Relaxed structures: Pnnm PtO2(010) on P63/mmc WSe2(0001)

4 cells of PtO2(010) on 6 of WSe2(0001), with [001] along [11-20]; the film is strained by +4.6% and −4.8% in the plane and +0.7% along its normal. The learned potential PET-MAD placed the film on the substrate, for up to three pairs of terminations. DFT then relaxed up to 6 Å on each side of the interface, with the rest of the substrate held and the rest of the film rigid, and the same atoms of each slab alone.

The interface (80 O, 40 Pt, 48 Se and 24 W atoms), relaxed in r2SCAN+rVV10:
192
Lattice="3.2993 0 0 0 17.1438 0 0 0 61.44" pbc="T T F"
Se 1.656 0.946 6.571
Se 0.006 3.803 6.571
Se 1.656 6.66 6.571
Se 0.006 9.517 6.571
Se 1.656 12.375 6.571
Se 0.006 15.232 6.571
W 0.004 1.898 8.235
W 1.653 4.755 8.235
W 0.004 7.613 8.235
W 1.653 10.47 8.235
W 0.004 13.327 8.235
W 1.653 16.185 8.235
Se 1.653 0.945 9.895
Se 0.004 3.802 9.895
Se 1.653 6.66 9.895
Se 0.004 9.517 9.895
Se 1.653 12.374 9.895
Se 0.004 15.232 9.895
Se 0 1.905 13.211
Se 1.65 4.762 13.211
Se 0 7.619 13.211
Se 1.65 10.477 13.211
Se 0 13.334 13.211
Se 1.65 16.191 13.211
W 1.65 0.952 14.877
W 0 3.81 14.877
W 1.65 6.667 14.877
W 0 9.524 14.877
W 1.65 12.382 14.877
W 0 15.239 14.877
Se 0 1.905 16.544
Se 1.65 4.762 16.544
Se 0 7.619 16.544
Se 1.65 10.477 16.544
Se 0 13.334 16.544
Se 1.65 16.191 16.544
Se 1.65 0.952 19.753
Se 0 3.81 19.753
Se 1.65 6.667 19.753
Se 0 9.524 19.753
Se 1.65 12.382 19.753
Se 0 15.239 19.753
W 0 1.905 21.419
W 1.65 4.762 21.419
W 0 7.619 21.419
W 1.65 10.477 21.419
W 0 13.334 21.419
W 1.65 16.191 21.419
Se 1.65 0.952 23.085
Se 0 3.81 23.085
Se 1.65 6.667 23.085
Se 0 9.524 23.085
Se 1.65 12.382 23.085
Se 0 15.239 23.085
Se 3.243 1.917 26.326
Se 1.595 4.758 26.34
Se 3.252 7.617 26.317
Se 1.579 10.486 26.323
Se 3.227 13.329 26.337
Se 1.569 16.192 26.316
W 1.591 0.955 27.979
W 3.243 3.813 28.006
W 1.605 6.67 27.985
W 3.23 9.523 27.976
W 1.579 12.382 28.003
W 3.214 15.241 27.982
Se 3.259 7.625 29.641
Se 1.573 10.466 29.647
Se 1.559 16.198 29.634
Se 3.247 1.897 29.653
Se 1.594 4.775 29.674
Se 3.227 13.342 29.672
O 2.244 2.98 32.276
O 2.204 7.267 32.294
O 2.281 11.606 32.296
O 2.328 15.832 32.317
Pt 0.612 2.584 33.36
Pt 0.563 6.863 33.372
Pt 0.615 11.173 33.367
Pt 0.668 15.429 33.393
O 2.26 2.052 34.441
O 2.266 10.612 34.429
O 0.587 4.192 34.535
O 2.214 6.329 34.45
O 0.604 8.479 34.53
O 2.317 14.904 34.472
O 0.625 17.057 34.532
O 0.643 12.769 34.552
Pt 2.267 0.476 35.635
Pt 2.239 4.755 35.639
Pt 2.261 9.043 35.632
Pt 2.29 13.328 35.653
O 0.616 1.05 36.677
O 0.593 5.332 36.679
O 0.613 9.618 36.675
O 0.637 13.902 36.691
O 2.26 3.192 36.882
O 2.259 7.482 36.88
O 2.268 11.758 36.882
O 2.269 16.059 36.886
Pt 0.614 2.592 37.919
Pt 0.609 6.879 37.917
Pt 0.615 11.161 37.919
Pt 0.619 15.453 37.92
O 2.264 1.98 38.938
O 2.264 6.266 38.938
O 2.264 10.552 38.938
O 2.264 14.838 38.938
O 0.613 4.122 39.193
O 0.613 8.408 39.193
O 0.613 12.694 39.193
O 0.613 16.98 39.193
Pt 2.263 0.466 40.203
Pt 2.263 4.752 40.203
Pt 2.263 9.038 40.203
Pt 2.263 13.324 40.203
O 0.614 1.096 41.216
O 0.614 5.382 41.216
O 0.614 9.668 41.216
O 0.614 13.954 41.216
O 2.264 3.238 41.467
O 2.264 7.523 41.467
O 2.264 11.809 41.467
O 2.264 16.095 41.467
Pt 0.616 2.611 42.482
Pt 0.616 6.897 42.482
Pt 0.616 11.183 42.482
Pt 0.616 15.469 42.482
O 2.264 1.98 43.495
O 2.264 6.266 43.495
O 2.264 10.552 43.495
O 2.264 14.838 43.495
O 0.613 4.122 43.749
O 0.613 8.408 43.749
O 0.613 12.694 43.749
O 0.613 16.98 43.749
Pt 2.263 0.466 44.76
Pt 2.263 4.752 44.76
Pt 2.263 9.038 44.76
Pt 2.263 13.324 44.76
O 0.614 1.096 45.772
O 0.614 5.382 45.772
O 0.614 9.668 45.772
O 0.614 13.954 45.772
O 2.264 3.238 46.023
O 2.264 7.523 46.023
O 2.264 11.809 46.023
O 2.264 16.095 46.023
Pt 0.616 2.611 47.038
Pt 0.616 6.897 47.038
Pt 0.616 11.183 47.038
Pt 0.616 15.469 47.038
O 2.264 1.98 48.051
O 2.264 6.266 48.051
O 2.264 10.552 48.051
O 2.264 14.838 48.051
O 0.613 4.122 48.305
O 0.613 8.408 48.305
O 0.613 12.694 48.305
O 0.613 16.98 48.305
Pt 2.263 0.466 49.316
Pt 2.263 4.752 49.316
Pt 2.263 9.038 49.316
Pt 2.263 13.324 49.316
O 0.614 1.082 50.343
O 0.614 5.368 50.343
O 0.614 9.654 50.343
O 0.614 13.94 50.343
O 2.265 3.208 50.551
O 2.265 7.494 50.551
O 2.265 11.78 50.551
O 2.265 16.066 50.551
Pt 0.615 2.623 51.596
Pt 0.615 6.909 51.596
Pt 0.615 11.195 51.596
Pt 0.615 15.481 51.596
O 2.265 2.067 52.711
O 2.265 6.353 52.711
O 2.265 10.639 52.711
O 2.265 14.925 52.711
O 0.614 4.174 52.791
O 0.614 8.46 52.791
O 0.614 12.746 52.791
O 0.614 17.032 52.791
Pt 2.263 0.449 53.852
Pt 2.263 4.735 53.852
Pt 2.263 9.021 53.852
Pt 2.263 13.307 53.852
O 0.616 0.904 54.897
O 0.616 5.19 54.897
O 0.616 9.476 54.897
O 0.616 13.762 54.897

The strained slab of Pnnm PtO2(010) alone (80 O and 40 Pt atoms), relaxed in r2SCAN+rVV10:
120
Lattice="3.2993 0 0 0 17.1438 0 0 0 35.84" pbc="T T F"
O 2.261 2.989 6.607
O 2.261 7.275 6.607
O 2.261 11.561 6.607
O 2.261 15.847 6.607
Pt 0.612 2.577 7.668
Pt 0.611 6.863 7.668
Pt 0.612 11.149 7.668
Pt 0.611 15.435 7.668
O 2.261 2.022 8.737
O 2.261 6.308 8.737
O 2.261 10.594 8.737
O 2.26 14.88 8.737
O 0.612 4.174 8.843
O 0.612 8.46 8.843
O 0.612 12.746 8.843
O 0.612 17.032 8.843
Pt 2.261 0.457 9.941
Pt 2.262 4.742 9.941
Pt 2.261 9.028 9.941
Pt 2.262 13.314 9.941
O 0.612 1.032 10.98
O 0.612 5.318 10.98
O 0.612 9.604 10.98
O 0.612 13.89 10.98
O 2.261 3.178 11.181
O 2.261 7.464 11.181
O 2.261 11.75 11.181
O 2.261 16.036 11.181
Pt 0.612 2.579 12.218
Pt 0.612 6.865 12.218
Pt 0.612 11.151 12.218
Pt 0.612 15.437 12.218
O 2.261 1.967 13.239
O 2.261 6.253 13.239
O 2.261 10.539 13.239
O 2.261 14.825 13.239
O 0.611 4.109 13.493
O 0.611 8.395 13.493
O 0.611 12.681 13.493
O 0.611 16.967 13.493
Pt 2.26 0.453 14.504
Pt 2.26 4.739 14.504
Pt 2.26 9.025 14.504
Pt 2.26 13.311 14.504
O 0.611 1.083 15.516
O 0.611 5.369 15.516
O 0.611 9.655 15.516
O 0.611 13.941 15.516
O 2.262 3.225 15.767
O 2.262 7.51 15.767
O 2.262 11.796 15.767
O 2.262 16.082 15.767
Pt 0.613 2.598 16.782
Pt 0.613 6.884 16.782
Pt 0.613 11.17 16.782
Pt 0.613 15.456 16.782
O 2.261 1.967 17.795
O 2.261 6.253 17.795
O 2.261 10.539 17.795
O 2.261 14.825 17.795
O 0.611 4.109 18.049
O 0.611 8.395 18.049
O 0.611 12.681 18.049
O 0.611 16.967 18.049
Pt 2.26 0.453 19.06
Pt 2.26 4.739 19.06
Pt 2.26 9.025 19.06
Pt 2.26 13.311 19.06
O 0.611 1.083 20.072
O 0.611 5.369 20.072
O 0.611 9.655 20.072
O 0.611 13.941 20.072
O 2.262 3.225 20.323
O 2.262 7.51 20.323
O 2.262 11.796 20.323
O 2.262 16.082 20.323
Pt 0.613 2.598 21.338
Pt 0.613 6.884 21.338
Pt 0.613 11.17 21.338
Pt 0.613 15.456 21.338
O 2.261 1.967 22.351
O 2.261 6.253 22.351
O 2.261 10.539 22.351
O 2.261 14.825 22.351
O 0.611 4.109 22.605
O 0.611 8.395 22.605
O 0.611 12.681 22.605
O 0.611 16.967 22.605
Pt 2.26 0.453 23.616
Pt 2.26 4.739 23.616
Pt 2.26 9.025 23.616
Pt 2.26 13.311 23.616
O 0.611 1.069 24.643
O 0.611 5.355 24.643
O 0.611 9.641 24.643
O 0.611 13.927 24.643
O 2.262 3.195 24.851
O 2.262 7.481 24.851
O 2.262 11.767 24.851
O 2.262 16.053 24.851
Pt 0.613 2.61 25.897
Pt 0.613 6.896 25.897
Pt 0.613 11.182 25.897
Pt 0.613 15.468 25.897
O 2.263 2.054 27.011
O 2.263 6.34 27.011
O 2.263 10.626 27.011
O 2.263 14.912 27.011
O 0.611 4.161 27.092
O 0.611 8.447 27.092
O 0.611 12.733 27.092
O 0.611 17.019 27.092
Pt 2.261 0.436 28.152
Pt 2.261 4.722 28.152
Pt 2.261 9.008 28.152
Pt 2.261 13.294 28.152
O 0.614 0.891 29.197
O 0.614 5.177 29.197
O 0.614 9.463 29.197
O 0.614 13.749 29.197
